Relaxed structures from a DFT study of these cases:
- the reaction C2H3O2* + H2 → AcOH + H* at a full inhibitor layer of acetic acid (bound by AcOH → C2H3O2* + ½ H2; 6.7 per nm²) on bare Cu(111)
- H2 adsorbed on a full inhibitor layer of acetic acid (bound by AcOH → C2H3O2* + ½ H2; 6.7 per nm²) on bare Cu(111)

They can include metastable forms and reference structures, such as a clean host or a free molecule. Learned potentials proposed many of the starting structures, and made any amorphous part.

A slab (C18Cu108H28O18), relaxed in r2SCAN+rVV10 with the first 54 atoms held:
172
Lattice="13.0813 0 0 -6.5407 11.3288 0 0 0 27.5" pbc="T T F"
Cu 2.907 0 6
Cu 7.267 0 6
Cu 11.628 0 6
Cu 0.727 1.259 6
Cu 5.087 1.259 6
Cu 9.448 1.259 6
Cu -1.454 2.518 6
Cu 2.907 2.518 6
Cu 7.267 2.518 6
Cu 0.727 3.776 6
Cu 5.087 3.776 6
Cu 9.448 3.776 6
Cu -1.454 5.035 6
Cu 2.907 5.035 6
Cu 7.267 5.035 6
Cu -3.634 6.294 6
Cu 0.727 6.294 6
Cu 5.087 6.294 6
Cu -1.454 7.552 6
Cu 2.907 7.552 6
Cu 7.267 7.552 6
Cu -3.634 8.811 6
Cu 0.727 8.811 6
Cu 5.087 8.811 6
Cu -5.814 10.07 6
Cu -1.454 10.07 6
Cu 2.907 10.07 6
Cu 1.454 0 8.056
Cu 5.814 0 8.056
Cu 10.174 0 8.056
Cu -0.727 1.259 8.056
Cu 3.634 1.259 8.056
Cu 7.994 1.259 8.056
Cu 1.454 2.518 8.056
Cu 5.814 2.518 8.056
Cu 10.174 2.518 8.056
Cu -0.727 3.776 8.056
Cu 3.634 3.776 8.056
Cu 7.994 3.776 8.056
Cu -2.907 5.035 8.056
Cu 1.454 5.035 8.056
Cu 5.814 5.035 8.056
Cu -0.727 6.294 8.056
Cu 3.634 6.294 8.056
Cu 7.994 6.294 8.056
Cu -2.907 7.552 8.056
Cu 1.454 7.552 8.056
Cu 5.814 7.552 8.056
Cu -5.087 8.811 8.056
Cu -0.727 8.811 8.056
Cu 3.634 8.811 8.056
Cu -2.907 10.07 8.056
Cu 1.454 10.07 8.056
Cu 5.814 10.07 8.056
Cu 2.166 3.744 10.035
Cu 8.714 0.001 10.128
Cu 2.158 1.231 10.119
Cu 6.522 1.242 10.053
Cu 10.884 1.238 10.15
Cu -0.012 2.481 10.135
Cu 4.349 2.494 10.126
Cu 8.739 2.506 10.081
Cu 6.51 3.777 10.067
Cu 10.899 3.76 10.147
Cu -0.014 5.014 10.111
Cu 4.348 5.013 10.113
Cu 8.723 5.027 10.081
Cu -2.169 6.274 10.082
Cu 2.175 6.275 10.104
Cu 6.51 6.297 10.108
Cu 8.689 7.548 10.085
Cu 0.02 7.559 10.079
Cu -2.2 8.786 10.113
Cu 2.199 8.796 10.089
Cu -0.01 10.058 10.092
Cu 4.361 10.062 10.15
Cu -2.205 11.3 10.114
Cu 4.355 7.535 10.151
Cu 6.534 8.799 10.15
Cu -4.379 10.051 10.169
Cu 6.529 11.309 10.182
Cu 7.244 2.533 11.993
Cu -3.598 6.286 12.041
Cu 7.212 0.05 12.093
Cu 5.068 1.244 12.124
Cu 2.893 2.53 12.11
Cu 0.747 3.77 12.121
Cu 9.406 3.805 12.144
Cu 2.859 4.974 12.102
Cu 7.254 5.009 12.057
Cu 0.724 6.282 12.113
Cu -1.393 7.526 12.074
Cu 2.883 7.474 12.147
Cu 0.762 8.857 12.094
Cu -1.471 9.989 12.123
Cu 2.883 10.08 12.13
Cu 11.579 0.003 12.221
Cu 0.737 1.238 12.216
Cu 9.379 1.291 12.201
Cu -1.449 2.522 12.159
Cu 5.107 3.718 12.179
Cu -1.46 5.001 12.188
Cu 5.047 6.209 12.18
Cu 7.238 7.466 12.163
Cu -3.649 8.759 12.163
Cu 5.058 8.781 12.167
Cu 7.262 10.022 12.227
Cu -3.623 11.312 12.176
H 2.174 3.797 13.102
O 6.084 0.694 13.831
O -0.262 7.124 13.79
O -3.421 7.601 13.866
O 1.845 9.622 13.853
O 8.795 3.852 14.035
O 3.04 0.308 14.124
O 8.811 1.607 14.119
O 11.569 2.482 14.095
O 4.883 5.921 14.111
O 7.537 6.939 14.11
O 2.604 7.535 14.126
O 5.171 8.812 14.098
O -1.227 9.939 14.1
O 11.417 0.245 14.172
O 1.068 1.37 14.167
O 5.192 3.699 14.166
O -1.436 5.267 14.196
O 7.193 9.785 14.185
C 8.616 2.745 14.627
C -0.786 6.257 14.582
C 8.69 7.134 14.559
C 2.277 8.649 14.576
C -0.813 11.025 14.556
C 2.081 0.872 14.722
C 11.474 1.386 14.706
C 5.006 4.826 14.713
C 6.178 9.249 14.713
H 6.981 2.782 15.93
H 9.603 5.842 15.931
C 8.07 2.801 16.027
C -0.537 6.483 16.043
C 9.001 6.754 15.975
C 2.367 8.912 16.049
C -0.662 11.204 16.035
C 2.147 0.944 16.224
C 11.426 1.444 16.209
C 4.936 4.879 16.218
H 0.541 6.429 16.213
C 6.154 9.111 16.211
H 2.885 9.861 16.196
H 5.466 0.84 16.326
H -0.861 7.492 16.304
H 0.407 11.226 16.26
H -3.484 7.533 16.45
H 11.213 2.456 16.547
H 8.359 3.726 16.521
H 4.165 5.586 16.52
H 8.09 6.564 16.536
H 5.698 8.158 16.477
H 1.36 9.012 16.458
H 1.569 0.104 16.619
H 10.677 0.747 16.586
H 3.171 0.852 16.575
H 12.4 1.138 16.594
H 1.695 1.869 16.58
H 8.383 1.934 16.605
H 4.746 3.895 16.642
H 5.895 5.25 16.59
H 2.895 8.107 16.553
H 7.157 9.188 16.628
H 5.535 9.912 16.62
H -1.144 10.395 16.579
H -1.047 5.742 16.652
